Relaxed structures: In0.5Ga0.5As0.3125P0.6875/In0.125Al0.0625Ga0.8125As on GaAs(001)

Each layer is strained to the substrate's lattice, and an alloy is one quasirandom cell.

Bulk In0.5Ga0.5As0.3125P0.6875, strained in its (001) plane (5 As, 8 Ga, 8 In and 11 P atoms), relaxed in r2SCAN+rVV10:
32
Lattice="7.9917 0 0 0 7.9917 0 0 0 11.5842" pbc="T T T"
Ga 4.003 7.954 0.738
In 7.98 7.956 0.739
Ga 0.035 4.043 0.756
Ga 3.97 4.027 0.758
P 5.99 4.106 2.03
P 2.011 4.01 2.136
P 5.877 7.871 2.133
As 2.107 7.989 2.247
In 5.957 2.02 3.481
Ga 2.04 2.084 3.534
Ga 5.911 5.956 3.503
Ga 2.068 5.918 3.564
As 7.97 5.995 4.833
P 4.007 5.89 4.948
As 0.093 1.986 4.951
As 3.909 2.094 5.072
In 7.976 4.033 6.506
Ga 4.009 4.075 6.462
In 0.042 7.943 6.543
In 3.963 7.91 6.504
P 5.873 4.011 7.881
P 5.989 0.002 8.003
As 2.112 4.11 7.994
P 2.013 7.875 8.125
In 2.036 1.997 9.517
In 5.945 2.05 9.469
Ga 2.037 5.994 9.53
In 5.961 5.957 9.478
P 0.096 5.885 10.865
P 7.973 2.115 10.979
P 3.906 5.989 10.975
P 4.008 1.998 11.09

A superlattice of the two layers (2 Al, 33 As, 33 Ga, 13 In and 15 P atoms), relaxed in r2SCAN:
96
Lattice="7.9917 0 0 0 7.9917 0 0 0 34.6548" pbc="T T T"
Ga 0.019 4.022 0.714
Ga 3.985 4.002 0.739
Ga 4.012 7.972 0.668
In 7.977 7.969 0.709
P 5.994 4.078 2.017
P 2.007 4.001 2.095
P 5.87 7.886 2.097
As 2.12 7.991 2.197
In 5.96 2.008 3.488
Ga 2.042 2.078 3.507
Ga 2.07 5.917 3.526
Ga 5.909 5.957 3.464
As 7.971 5.996 4.803
As 0.104 1.981 4.941
P 4.007 5.889 4.923
As 3.902 2.094 5.061
In 7.979 4.036 6.49
Ga 4.009 4.079 6.452
In 0.048 7.935 6.532
In 3.964 7.907 6.494
P 5.875 4.014 7.875
P 5.993 0.004 7.994
As 2.113 4.113 7.991
P 2.014 7.876 8.121
In 2.036 1.997 9.52
In 5.945 2.051 9.471
Ga 2.04 5.998 9.532
In 5.963 5.962 9.477
P 0.098 5.885 10.87
P 7.973 2.123 10.99
P 3.908 6.001 10.982
P 4.008 1.993 11.101
Ga 3.971 4.034 12.341
In 7.978 7.956 12.326
Ga 0.04 4.051 12.362
Ga 4.002 7.954 12.359
P 5.975 4.122 13.622
P 2.032 4.02 13.738
P 5.893 7.867 13.749
As 2.085 0 13.861
In 5.956 2.037 15.065
Ga 2.045 2.094 15.141
Ga 5.905 5.95 15.132
Ga 2.071 5.921 15.187
As 0.081 2.109 16.549
As 7.973 5.892 16.477
P 4 5.963 16.601
As 3.925 2.022 16.678
Ga 0.006 4.021 18.031
Ga 3.99 4.056 18.035
Ga 3.977 7.929 17.994
In 0.021 7.975 18.006
As 5.993 3.999 19.449
As 5.9 0.002 19.495
As 1.998 4.023 19.477
As 2.095 7.973 19.547
Al 2.016 2.015 20.903
Ga 5.965 2.01 20.902
Ga 2.009 5.981 20.945
Ga 5.981 5.987 20.877
As 7.986 1.997 22.313
As 4.025 5.982 22.33
As 7.961 5.997 22.31
As 3.991 2.009 22.352
Ga 7.961 4.007 23.742
Ga 7.965 7.982 23.745
Ga 4.015 4.009 23.751
Ga 4.016 7.976 23.753
As 2.002 4.08 25.108
As 1.993 7.903 25.125
As 5.994 0.003 25.219
As 5.977 3.993 25.203
In 2.015 2.004 26.645
Ga 5.978 2.008 26.648
Ga 2.012 5.981 26.626
Ga 5.982 5.983 26.638
As 0.004 5.911 28.027
As 7.897 2.081 28.12
As 3.997 6.002 28.1
As 4.09 1.978 28.192
Ga 4.012 4.009 29.545
Ga 7.972 4.018 29.572
Ga 4.024 7.966 29.604
In 7.975 7.967 29.605
As 2.014 3.98 30.966
As 5.973 4.017 31.004
As 2.096 0.004 31.103
As 5.906 7.973 31.156
Ga 2.035 5.947 32.433
Al 2.027 2.032 32.475
Ga 5.96 2.048 32.481
Ga 5.956 5.943 32.506
As 0.024 5.897 33.818
As 3.993 2.024 33.949
As 0 2.097 33.856
As 3.97 5.955 33.93
